Relaxed structures from a DFT study of an interstitial O2 molecule in amorphous InGaZnO4 of low density (5.24 g/cm³)

They can include metastable forms and reference structures, such as a clean host or a free molecule. Learned potentials proposed many of the starting structures, and made any amorphous part.

A periodic cell (Ga24In24O98Zn24, net moment 2 μB), relaxed in r2SCAN:
170
Lattice="13.1051 0 0 0 13.1051 0 0 0 13.1051" pbc="T T T"
Zn 5.026 1.814 0.131
Zn 10.714 4.542 0.143
Ga 9.694 7.658 0.138
O 5.714 12.639 0.052
O 0.264 10.485 0.23
O 5.171 4.052 0.301
O 1.328 5.453 0.289
O 11.428 8.186 0.325
O 9.35 5.902 0.536
Zn 7.556 10.133 0.535
In 2.54 7.134 0.601
O 5.657 9.466 0.558
Ga 4.678 11.074 0.562
Zn 12.437 12.095 0.703
O 3.234 1.308 0.757
O 2.867 11.319 0.849
O 10.8 13.099 0.96
O 6.62 6.631 1.131
O 8.724 8.765 1.237
O 8.122 11.862 1.279
O 6.372 1.978 1.57
O 10.255 3.264 1.646
Ga 0.552 4.404 1.625
O 12.041 5.445 1.748
In 1.555 0.789 1.822
Zn 5.504 8.01 1.846
O 0.438 2.582 1.913
Ga 8.106 5.96 1.894
O 1.287 8.273 1.942
Ga 5.632 3.682 2.017
In 12.52 7.494 2.009
Zn 1.422 10.334 1.99
In 6.51 12.998 2.177
O 3.788 7.026 2.277
Ga 9.563 12.646 2.27
Zn 11.746 2.088 2.377
In 8.449 2.622 2.464
O 7.292 4.373 2.514
O 5.097 11.454 2.464
O 0.32 12.13 2.501
Zn 9.894 9.323 2.595
O 8.288 0.698 3.087
O 1.31 5.077 3.229
In 10.753 4.75 3.328
O 4.435 3.795 3.37
O 9.146 6.221 3.39
O 11.355 8.424 3.41
O 10.158 11.198 3.363
O 10.943 0.798 3.544
Zn 3.253 5.383 3.46
O 2.498 0.633 3.641
O 2.558 10.238 3.595
O 5.595 8.574 3.786
In 3.346 8.382 3.896
In 3.657 12.064 3.917
Zn 5.903 10.418 4.037
O 5.389 0.573 4.061
In 12.166 12.316 4.142
O 12.083 3.311 4.193
O 7.357 11.591 4.231
O 9.22 3.456 4.271
O 8.73 8.899 4.419
Ga 0.436 4.338 4.718
Zn 8.118 4.963 4.715
Ga 8.906 10.74 4.698
In 4.657 2.356 4.92
O 11.75 5.915 4.85
Zn 7.049 7.94 4.941
Zn 10.517 2.046 5.049
O 3.386 6.64 4.973
In 10.322 7.513 5.027
Ga 1.747 1.33 5.178
O 1.906 3.166 5.194
O 0.897 8.135 5.197
In 7.15 0.331 5.298
O 6.704 6.046 5.399
O 0.215 9.101 5.439
O 4.498 10.893 5.443
O 0.257 0.418 5.554
O 9.062 0.842 5.991
O 6.64 2.355 5.977
Zn 4.812 5.914 5.977
O 11.575 11.7 5.98
O 3.317 1.04 6.143
O 9.373 5.914 6.188
O 4.288 3.972 6.315
O 8.897 11.014 6.485
O 0.417 4.697 6.583
In 11.255 4.892 6.653
O 10.502 3.003 6.807
Ga 2.418 3.995 6.86
O 10.494 8.606 6.95
Zn 10.014 12.536 6.906
O 7.387 8.349 6.953
O 6.248 12.584 7.036
Ga 4.809 11.427 7.137
In 8.554 2.523 7.248
Ga 12.839 12.613 7.16
In 7.695 6.232 7.403
Ga 8.852 9.421 7.395
Zn 5.696 3.347 7.485
O 2.635 5.57 7.792
O 5.429 6.525 7.838
Ga 2.822 0.893 7.929
O 0.259 10.948 7.865
In 12.209 9.3 7.963
O 7.399 4.191 8.068
O 11.3 0.064 8.22
Zn 0.629 5.944 8.154
Zn 5.652 8.379 8.19
O 1.099 0.281 8.301
O 2.348 2.723 8.28
O 0.547 7.855 8.277
O 3.765 12.436 8.344
O 5.194 10.169 8.425
Ga 6.23 0.398 8.597
O 5.041 1.833 8.613
O 11.524 5.679 8.559
O 7.912 1.104 8.7
Ga 3.991 5.925 8.949
O 8.437 10.095 9.04
O 12.403 2.87 9.148
O 8.631 6.63 9.28
Ga 11.319 1.424 9.399
Zn 1.165 11.717 9.39
Ga 1.058 3.168 9.526
O 9.81 2.604 9.671
Zn 11.034 4.146 9.746
O 4.904 4.502 9.725
O 3.528 7.52 9.764
O 11.154 9.056 9.834
Zn 6.657 10.432 9.778
O 1.04 4.973 9.934
Zn 7.026 4.639 9.957
In 10.736 7.008 9.979
In 1.53 8.069 10.108
O 6.118 12.432 10.143
Ga 5.083 2.748 10.246
Zn 4.178 11.833 10.163
O 6.293 8.451 10.257
Ga 8.314 1.8 10.375
O 0.818 10.063 10.506
Ga 7.67 7.335 10.688
O 6.896 2.871 10.798
In 9.489 10.132 10.761
O 2.359 12.334 10.846
O 1.216 2.293 11.126
O 11.516 0.955 11.191
O 12.926 7.386 11.161
O 10.966 5.346 11.297
O 4.376 1.636 11.425
O 6.974 5.83 11.457
O 9.182 8.073 11.502
In 4.536 8.48 11.471
O 8.482 0.464 11.636
O 4.28 10.553 11.62
In 0.04 5.359 11.706
O 7.636 10.719 11.687
In 12.307 9.39 11.863
O 10.866 11.03 11.923
Ga 7.014 12.457 11.859
In 2.494 0.93 11.983
Ga 12.782 1.904 12.138
O 2.406 8.521 12.128
In 2.068 10.644 12.157
Zn 10.269 12.91 12.204
O 4.349 6.763 12.579
O 12.39 3.595 12.729
Ga 5.765 5.678 12.855
O 0.517 0.502 13.065

A periodic cell (Ga24In24O98Zn24, net moment 2 μB), relaxed in HSE06:
170
Lattice="13.1051 0 0 0 13.1051 0 0 0 13.1051" pbc="T T T"
O 5.719 12.627 0.034
Zn 4.985 1.888 0.134
Zn 10.721 4.54 0.14
Ga 9.673 7.656 0.129
O 0.269 10.495 0.204
O 5.145 4.064 0.342
O 1.353 5.443 0.306
O 11.395 8.199 0.313
O 9.348 5.9 0.528
Zn 7.542 10.118 0.519
Ga 4.682 11.081 0.545
In 2.522 7.155 0.599
O 5.646 9.47 0.557
O 3.219 1.293 0.748
Zn 12.46 12.104 0.711
O 2.876 11.297 0.834
O 10.777 13.029 0.936
O 6.606 6.602 1.161
O 8.711 8.754 1.232
O 8.076 11.842 1.273
O 6.353 1.985 1.562
O 10.268 3.291 1.659
Ga 0.59 4.448 1.676
In 1.548 0.828 1.824
O 12.065 5.461 1.762
Zn 5.499 8.008 1.836
O 0.454 2.626 1.901
Ga 8.112 5.94 1.885
O 1.241 8.28 1.888
Ga 5.647 3.679 2.043
In 12.488 7.519 1.981
Zn 1.437 10.326 1.972
In 6.497 13.027 2.147
Ga 9.53 12.604 2.222
O 3.761 7.072 2.284
Zn 11.77 2.151 2.414
In 8.485 2.623 2.47
O 7.317 4.349 2.5
O 5.095 11.488 2.456
O 0.334 12.153 2.502
Zn 9.868 9.309 2.608
O 8.299 0.699 3.023
In 10.763 4.779 3.334
O 1.331 5.087 3.28
O 10.142 11.2 3.344
O 4.457 3.814 3.398
O 9.148 6.222 3.375
O 11.336 8.403 3.404
O 10.967 0.837 3.539
Zn 3.272 5.421 3.474
O 2.501 0.636 3.631
O 2.579 10.229 3.586
O 5.621 8.605 3.78
In 3.409 8.412 3.92
In 3.646 12.065 3.89
Zn 5.907 10.46 4.017
O 5.402 0.595 4.055
In 12.169 12.359 4.119
O 12.09 3.348 4.192
O 7.377 11.604 4.246
O 9.233 3.473 4.263
O 8.746 8.908 4.441
Zn 8.138 4.988 4.708
Ga 8.923 10.754 4.704
Ga 0.441 4.347 4.751
In 4.673 2.359 4.926
O 11.726 5.924 4.876
Zn 7.058 7.945 4.941
Zn 10.505 2.057 5.047
O 3.424 6.682 4.983
In 10.33 7.524 5.043
Ga 1.757 1.324 5.174
O 1.884 3.159 5.229
O 0.896 8.164 5.195
In 7.133 0.328 5.295
O 6.704 6.05 5.396
O 0.26 9.142 5.433
O 4.498 10.933 5.428
O 0.285 0.393 5.547
O 11.553 11.741 5.931
O 9.036 0.849 5.971
O 6.636 2.35 5.977
Zn 4.815 5.902 5.991
O 3.321 1.051 6.14
O 9.362 5.934 6.192
O 4.289 3.959 6.319
O 8.911 11.005 6.49
O 0.389 4.7 6.601
In 11.235 4.892 6.658
O 10.466 3.018 6.803
Ga 2.433 3.961 6.881
Zn 10 12.552 6.893
O 7.395 8.337 6.957
O 10.503 8.599 6.965
O 6.258 12.59 7.038
Ga 4.817 11.44 7.128
Ga 12.812 12.59 7.142
In 8.531 2.521 7.224
In 7.678 6.222 7.389
Ga 8.857 9.414 7.386
Zn 5.696 3.341 7.496
O 2.641 5.532 7.808
O 5.425 6.525 7.842
Ga 2.792 0.859 7.909
O 0.162 10.928 7.889
In 12.206 9.238 8.023
O 7.404 4.189 8.053
O 11.289 0.079 8.197
Zn 0.637 5.927 8.166
Zn 5.661 8.381 8.187
O 1.088 0.23 8.274
O 2.339 2.686 8.286
O 0.564 7.835 8.314
O 3.768 12.437 8.332
O 5.209 10.175 8.398
Ga 6.258 0.4 8.597
O 5.079 1.83 8.626
O 11.477 5.669 8.558
O 7.933 1.12 8.698
Ga 3.997 5.916 8.954
O 8.451 10.058 9.041
O 12.412 2.846 9.144
O 8.554 6.587 9.298
Ga 11.319 1.411 9.4
Zn 1.124 11.697 9.393
Ga 1.057 3.152 9.533
O 9.837 2.596 9.727
O 4.914 4.49 9.711
Zn 11.074 4.129 9.772
O 3.53 7.494 9.788
Zn 6.666 10.434 9.766
O 1.016 4.949 9.943
O 11.15 8.954 9.869
Zn 7.034 4.635 9.957
In 10.619 6.955 9.952
In 1.555 8.062 10.135
O 6.13 12.431 10.132
Ga 5.1 2.742 10.245
Zn 4.178 11.843 10.156
O 6.268 8.458 10.26
Ga 8.328 1.797 10.382
O 0.829 10.044 10.504
Ga 7.614 7.327 10.705
O 6.91 2.869 10.799
In 9.486 10.086 10.759
O 2.352 12.332 10.845
O 1.222 2.27 11.122
O 11.547 0.913 11.175
O 10.986 5.383 11.29
O 13.052 7.394 11.276
O 4.354 1.671 11.43
O 6.933 5.824 11.473
O 9.13 8.052 11.501
In 4.532 8.489 11.483
O 8.486 0.448 11.625
O 4.29 10.559 11.603
In 0.058 5.364 11.722
O 7.65 10.712 11.673
In 12.324 9.365 11.867
O 10.882 10.996 11.853
Ga 7.021 12.445 11.853
In 2.492 0.92 11.98
Ga 12.782 1.898 12.121
O 2.451 8.55 12.141
In 2.074 10.647 12.148
Zn 10.285 12.873 12.17
O 4.349 6.788 12.61
O 12.359 3.591 12.659
Ga 5.74 5.678 12.877
O 0.517 0.527 13.082

A periodic cell (Ga24In24O98Zn24, charge -1, net moment 1 μB), relaxed in r2SCAN:
170
Lattice="13.1051 0 0 0 13.1051 0 0 0 13.1051" pbc="T T T"
Ga 9.75 7.639 0.04
O 5.741 12.62 0.074
Zn 5.04 1.863 0.158
Zn 10.787 4.585 0.161
O 0.293 10.509 0.234
O 11.467 8.215 0.288
O 5.152 4.037 0.366
O 1.373 5.446 0.351
O 9.372 5.896 0.496
Zn 7.56 10.064 0.501
In 2.551 7.14 0.633
O 5.644 9.411 0.574
Ga 4.699 11.054 0.584
Zn 12.45 12.115 0.716
O 3.249 1.326 0.769
O 2.886 11.342 0.874
O 10.796 13.091 0.952
O 8.742 8.697 1.182
O 6.554 6.614 1.258
O 8.129 11.787 1.291
O 6.406 1.954 1.59
Ga 0.543 4.355 1.612
O 10.299 3.246 1.653
In 1.581 0.765 1.834
O 12.054 5.449 1.757
Ga 8.127 5.983 1.857
O 0.461 2.543 1.992
In 12.508 7.509 2.007
Zn 5.458 8.021 1.974
O 1.3 8.268 2.045
Zn 1.416 10.372 2.007
Ga 5.688 3.663 2.057
In 6.525 12.957 2.193
O 3.744 7.008 2.328
Ga 9.57 12.591 2.252
Zn 11.757 2.043 2.398
In 8.489 2.587 2.456
O 7.357 4.354 2.487
O 5.114 11.407 2.474
O 0.304 12.125 2.522
Zn 9.853 9.284 2.571
O 8.324 0.655 3.07
O 1.338 5.029 3.195
In 10.756 4.738 3.333
O 4.469 3.757 3.388
Zn 3.284 5.326 3.435
O 9.168 6.213 3.352
O 11.33 8.429 3.392
O 10.163 11.17 3.378
O 10.992 0.749 3.588
O 2.538 10.256 3.597
O 2.509 0.609 3.663
In 2.981 8.288 3.923
O 5.505 8.539 3.874
In 3.668 12.032 3.918
O 5.385 0.523 4.049
Zn 5.849 10.364 4.095
O 12.083 3.312 4.212
O 7.319 11.555 4.239
In 12.171 12.234 4.199
O 9.228 3.424 4.273
O 8.694 8.881 4.386
Ga 0.481 4.287 4.661
Zn 8.116 4.956 4.669
Ga 8.875 10.712 4.682
O 11.733 5.933 4.841
In 4.661 2.307 4.921
Zn 7.003 7.925 4.945
O 3.275 6.532 4.988
In 10.297 7.503 5.006
Zn 10.542 2.019 5.051
Ga 1.763 1.279 5.212
O 1.879 3.111 5.228
In 7.141 0.28 5.321
O 6.669 6.016 5.351
O 4.473 10.912 5.489
O 0.261 0.379 5.576
O 1.196 8.116 5.588
O 0.254 9.043 5.634
O 6.611 2.278 5.944
O 9.072 0.806 5.994
Zn 4.782 5.913 5.951
O 9.34 5.891 6.122
O 11.644 11.597 6.082
O 3.333 1.031 6.182
O 4.276 3.944 6.302
O 0.518 4.874 6.459
O 8.919 11.018 6.465
In 11.281 4.886 6.63
O 10.554 2.973 6.793
Ga 2.422 4.023 6.852
O 7.394 8.336 6.942
O 10.472 8.605 6.914
Zn 10.063 12.526 6.913
Zn 1.132 6.643 7.086
O 6.24 12.567 7.071
In 8.579 2.51 7.212
Ga 4.789 11.424 7.182
Ga 12.915 12.653 7.221
In 7.66 6.173 7.348
Ga 8.843 9.419 7.376
Zn 5.686 3.313 7.459
O 2.711 5.668 7.693
In 12.246 9.449 7.65
O 5.405 6.556 7.779
O 7.387 4.095 7.944
O 0.402 11.001 7.887
Ga 2.887 0.965 7.988
O 11.355 0.144 8.201
Zn 5.704 8.38 8.219
O 2.346 2.808 8.291
O 1.15 0.36 8.352
O 0.257 7.755 8.407
O 3.741 12.428 8.388
O 11.088 5.602 8.514
O 5.21 10.171 8.464
Ga 6.236 0.401 8.618
O 4.997 1.813 8.633
O 7.918 1.099 8.694
Ga 4.019 5.954 8.94
O 8.446 10.095 9.02
O 12.412 3.022 9.226
O 8.235 6.306 9.322
Ga 11.386 1.518 9.382
Zn 1.295 11.749 9.404
Ga 1.087 3.326 9.558
O 9.817 2.603 9.679
O 4.949 4.538 9.67
O 3.564 7.561 9.745
Zn 10.873 4.216 9.829
In 11.526 7.084 9.783
O 11.277 9.148 9.775
Zn 6.682 10.418 9.815
Zn 7.141 4.719 9.933
O 1.285 5.065 10.078
In 1.59 8.03 10.103
Ga 5.125 2.808 10.241
Zn 4.223 11.832 10.198
O 6.14 12.448 10.171
O 6.303 8.45 10.297
Ga 8.319 1.8 10.365
O 0.939 10.052 10.499
O 6.938 2.934 10.744
Ga 7.664 7.285 10.741
In 9.535 10.06 10.72
O 2.417 12.363 10.895
O 1.225 2.311 11.11
O 11.538 0.991 11.177
O 11.166 5.449 11.31
O 13.069 7.428 11.256
O 4.413 1.714 11.443
O 9.169 8.081 11.454
In 4.582 8.472 11.54
O 6.965 5.825 11.606
O 8.49 0.49 11.656
O 4.319 10.556 11.655
O 7.677 10.719 11.679
In 0.169 5.304 11.754
In 12.354 9.469 11.83
O 10.871 11.048 11.887
Ga 7.047 12.448 11.885
In 2.529 0.988 11.981
Ga 12.811 1.909 12.136
O 2.455 8.532 12.177
In 2.12 10.65 12.177
Zn 10.294 12.919 12.169
O 4.317 6.724 12.59
O 12.463 3.581 12.83
Ga 5.743 5.678 12.939
O 0.539 0.51 13.073

A periodic cell (Ga24In24O98Zn24, charge -1, net moment 1 μB), relaxed in HSE06:
170
Lattice="13.1051 0 0 0 13.1051 0 0 0 13.1051" pbc="T T T"
Ga 9.721 7.647 0.034
O 5.732 12.601 0.054
Zn 4.985 1.94 0.162
Zn 10.805 4.587 0.162
O 11.433 8.231 0.249
O 0.285 10.528 0.184
O 5.121 4.063 0.409
O 1.408 5.442 0.368
O 9.38 5.903 0.494
Zn 7.545 10.052 0.475
In 2.532 7.176 0.648
O 5.637 9.421 0.578
Ga 4.699 11.055 0.574
Zn 12.465 12.122 0.723
O 3.229 1.293 0.756
O 2.889 11.292 0.859
O 10.769 13.015 0.922
O 8.725 8.694 1.183
O 6.548 6.588 1.298
O 8.071 11.772 1.275
O 6.372 1.962 1.578
O 10.319 3.282 1.666
Ga 0.586 4.401 1.66
In 1.571 0.797 1.837
O 12.084 5.471 1.766
Ga 8.138 5.965 1.85
O 1.233 8.301 1.93
O 0.497 2.588 2.002
In 12.473 7.545 1.957
Zn 5.454 8.023 1.956
Zn 1.429 10.346 1.997
Ga 5.703 3.666 2.079
Ga 9.523 12.548 2.188
In 6.503 12.994 2.159
Zn 11.793 2.126 2.445
O 3.714 7.081 2.354
In 8.532 2.594 2.459
O 7.386 4.329 2.459
O 5.108 11.445 2.469
O 0.321 12.132 2.518
Zn 9.821 9.28 2.585
O 8.333 0.664 2.991
O 1.366 5.051 3.241
In 10.773 4.779 3.337
O 9.171 6.216 3.344
O 4.496 3.791 3.417
O 11.307 8.409 3.372
O 10.141 11.181 3.351
Zn 3.304 5.382 3.454
O 11.018 0.808 3.583
O 2.567 10.242 3.596
O 2.51 0.606 3.651
O 5.52 8.579 3.878
In 3.66 12.038 3.903
O 5.39 0.543 4.044
In 3.164 8.354 4.019
Zn 5.868 10.415 4.068
O 12.096 3.358 4.206
O 7.344 11.583 4.245
In 12.172 12.294 4.164
O 9.246 3.448 4.261
O 8.702 8.899 4.404
Ga 0.494 4.301 4.687
Zn 8.148 4.983 4.676
Ga 8.895 10.735 4.686
In 4.673 2.316 4.92
O 11.717 5.947 4.871
O 3.353 6.579 5.015
In 10.309 7.522 5.014
Zn 7.013 7.929 4.956
Zn 10.532 2.041 5.051
Ga 1.775 1.28 5.2
O 1.871 3.108 5.247
In 7.119 0.284 5.323
O 6.687 6.021 5.359
O 4.476 10.933 5.473
O 0.288 0.372 5.564
O 1.258 8.138 5.661
O 0.3 9.017 5.709
O 6.603 2.272 5.939
O 9.042 0.825 5.975
Zn 4.813 5.872 5.983
O 11.609 11.673 6.013
O 9.341 5.922 6.13
O 3.337 1.036 6.171
O 4.276 3.923 6.314
O 0.513 4.874 6.474
O 8.92 11.017 6.467
In 11.266 4.9 6.64
O 10.524 3 6.786
Ga 2.427 3.991 6.87
O 7.405 8.325 6.949
O 10.483 8.625 6.902
Zn 10.041 12.548 6.897
Zn 1.163 6.628 7.102
O 6.242 12.568 7.069
In 8.567 2.506 7.206
Ga 4.794 11.425 7.173
Ga 12.872 12.641 7.189
In 7.669 6.166 7.354
Ga 8.848 9.418 7.364
Zn 5.692 3.288 7.466
O 2.721 5.628 7.709
In 12.248 9.371 7.72
O 5.41 6.548 7.795
O 7.393 4.09 7.926
O 0.285 10.994 7.911
Ga 2.85 0.926 7.961
O 11.335 0.159 8.183
Zn 5.726 8.374 8.222
O 1.132 0.311 8.32
O 2.332 2.764 8.291
O 0.278 7.713 8.448
O 5.214 10.167 8.441
O 3.739 12.423 8.37
O 11.082 5.601 8.521
Ga 6.25 0.395 8.617
O 5.025 1.804 8.642
O 7.925 1.104 8.692
Ga 4.028 5.939 8.945
O 8.448 10.074 9.011
O 12.412 2.994 9.221
O 8.187 6.287 9.332
Ga 11.377 1.501 9.389
Zn 1.238 11.734 9.404
Ga 1.08 3.29 9.562
O 9.824 2.59 9.714
O 4.947 4.522 9.675
Zn 10.893 4.198 9.827
In 11.591 7.024 9.823
O 3.556 7.527 9.764
O 11.273 9.067 9.793
Zn 6.683 10.413 9.807
Zn 7.111 4.71 9.94
O 1.28 5.015 10.098
In 1.603 8.02 10.135
Ga 5.126 2.791 10.238
Zn 4.211 11.823 10.182
O 6.134 12.441 10.159
O 6.284 8.444 10.297
Ga 8.317 1.794 10.368
O 0.937 10.027 10.488
O 6.935 2.922 10.746
Ga 7.629 7.269 10.744
In 9.523 10.013 10.703
O 2.4 12.346 10.889
O 1.217 2.265 11.098
O 11.55 0.962 11.171
O 11.205 5.431 11.312
O 0.001 7.4 11.29
O 4.375 1.746 11.45
O 9.112 8.077 11.465
In 4.57 8.469 11.532
O 8.478 0.475 11.644
O 6.929 5.825 11.624
O 4.313 10.542 11.633
O 7.679 10.713 11.659
In 0.205 5.27 11.781
In 12.349 9.468 11.815
O 10.864 11.024 11.806
Ga 7.04 12.434 11.875
In 2.518 0.961 11.977
Ga 12.804 1.898 12.128
Zn 10.29 12.885 12.136
O 2.465 8.532 12.163
In 2.118 10.636 12.164
O 4.323 6.771 12.648
O 12.461 3.564 12.808
Ga 5.724 5.688 12.966
O 0.532 0.529 13.095

A periodic cell (Ga24In24O98Zn24, charge -2), relaxed in r2SCAN:
170
Lattice="13.1051 0 0 0 13.1051 0 0 0 13.1051" pbc="T T T"
Ga 9.699 7.626 0.034
Zn 5.043 1.786 0.135
O 5.712 12.616 0.077
Zn 10.769 4.567 0.155
O 11.417 8.213 0.213
O 0.284 10.508 0.225
O 5.125 3.991 0.333
O 1.383 5.441 0.372
O 9.338 5.872 0.452
Zn 7.521 10.032 0.511
O 5.595 9.378 0.564
Ga 4.681 11.041 0.591
O 3.235 1.317 0.743
In 2.572 7.136 0.653
Zn 12.415 12.115 0.687
O 2.87 11.35 0.879
O 10.758 13.079 0.932
O 8.693 8.663 1.199
O 6.502 6.565 1.251
O 8.079 11.764 1.285
O 6.373 1.904 1.579
O 10.294 3.255 1.668
Ga 0.587 4.386 1.677
O 12.06 5.42 1.72
In 1.573 0.762 1.813
Ga 8.09 5.932 1.823
O 0.492 2.568 1.94
In 12.475 7.483 1.867
Ga 5.671 3.613 2.021
Zn 5.441 7.992 2.035
O 1.25 8.26 2.037
Zn 1.383 10.409 1.991
Ga 9.538 12.55 2.216
In 6.498 12.937 2.219
Zn 11.79 2.099 2.416
O 7.344 4.292 2.424
O 3.685 7.073 2.403
In 8.508 2.571 2.495
O 5.082 11.379 2.49
O 0.28 12.158 2.489
Zn 9.768 9.156 2.648
O 8.321 0.633 3.054
O 1.346 5.101 3.236
In 10.744 4.773 3.324
O 9.143 6.195 3.288
O 11.344 8.357 3.277
O 4.47 3.751 3.372
O 10.178 11.18 3.361
Zn 3.325 5.34 3.482
O 2.503 0.599 3.647
O 11 0.795 3.573
O 2.416 10.238 3.63
O 5.897 8.512 3.813
In 3.611 11.98 3.916
In 2.475 8.183 3.953
O 5.388 0.512 4.061
Zn 5.854 10.328 4.117
O 12.103 3.313 4.163
O 7.346 11.529 4.249
In 12.158 12.274 4.173
O 9.229 3.442 4.304
O 8.954 8.888 4.523
Ga 0.417 4.404 4.701
Zn 8.221 5.04 4.694
Ga 8.934 10.74 4.707
O 11.845 5.832 4.825
In 4.684 2.315 4.925
Zn 7.281 7.894 4.937
Zn 10.583 2.044 5.047
O 3.263 6.547 5.024
Ga 1.76 1.344 5.172
O 1.864 3.175 5.201
In 10.765 7.667 5.182
In 7.143 0.253 5.321
O 6.752 6.023 5.405
O 0.957 7.874 5.531
O 4.476 10.907 5.478
O 0.274 0.418 5.551
O 12.808 8.629 5.688
Zn 4.834 5.993 5.933
O 9.075 0.814 5.962
O 6.608 2.257 5.964
O 9.481 6.012 6.098
O 11.647 11.652 6.056
O 3.321 1.071 6.159
O 4.295 3.981 6.279
O 0.499 4.837 6.547
O 8.922 11.065 6.491
In 11.304 4.873 6.677
O 10.554 2.967 6.801
Ga 2.434 4.047 6.836
Zn 10.074 12.561 6.916
O 7.448 8.36 6.988
Zn 1.156 6.665 7.07
O 10.493 8.658 7.111
O 6.238 12.558 7.073
In 8.558 2.513 7.153
Ga 4.781 11.423 7.176
Ga 12.925 12.682 7.191
In 7.779 6.209 7.348
Ga 8.864 9.478 7.424
Zn 5.69 3.374 7.462
O 2.714 5.676 7.711
In 12.364 9.427 7.65
O 5.429 6.577 7.775
O 7.426 4.122 7.91
O 0.442 11.035 7.856
Ga 2.882 0.984 7.963
O 11.37 0.171 8.183
Zn 5.742 8.398 8.198
O 1.147 0.39 8.338
O 2.362 2.826 8.282
O 3.722 12.434 8.368
O 11.058 5.622 8.539
O 0.3 7.731 8.486
O 5.207 10.18 8.462
Ga 6.252 0.412 8.606
O 5.014 1.82 8.608
O 7.938 1.107 8.674
Ga 4.047 5.974 8.922
O 8.45 10.183 9.054
O 12.402 3.053 9.213
O 8.242 6.297 9.344
Ga 11.383 1.544 9.362
Zn 1.322 11.762 9.379
Ga 1.083 3.341 9.532
O 4.966 4.518 9.605
O 9.822 2.62 9.714
In 11.603 7.087 9.795
O 3.599 7.55 9.785
Zn 6.672 10.43 9.827
Zn 10.858 4.24 9.863
Zn 7.14 4.714 9.904
O 11.296 9.136 9.88
O 1.29 5.061 10.099
Ga 5.123 2.801 10.223
In 1.634 8.002 10.156
Zn 4.224 11.847 10.186
O 6.137 12.468 10.169
O 6.295 8.465 10.297
Ga 8.318 1.801 10.352
O 0.969 10.045 10.486
O 6.934 2.932 10.723
Ga 7.63 7.277 10.742
In 9.526 10.06 10.757
O 2.415 12.371 10.883
O 11.539 0.961 11.138
O 1.207 2.309 11.08
O 11.173 5.488 11.316
O 0.022 7.41 11.319
O 4.405 1.699 11.415
O 9.088 8.107 11.48
O 6.914 5.813 11.58
In 4.607 8.48 11.587
O 4.316 10.573 11.649
O 8.468 0.496 11.652
O 7.649 10.719 11.702
In 0.171 5.275 11.775
In 12.356 9.477 11.806
O 10.865 11.069 11.904
Ga 7.032 12.447 11.898
In 2.51 1.003 11.958
Ga 12.792 1.893 12.104
Zn 10.276 12.93 12.145
O 2.483 8.553 12.223
In 2.12 10.662 12.168
O 4.292 6.697 12.586
O 12.398 3.552 12.759
Ga 5.711 5.639 12.929
O 0.522 0.504 13.051
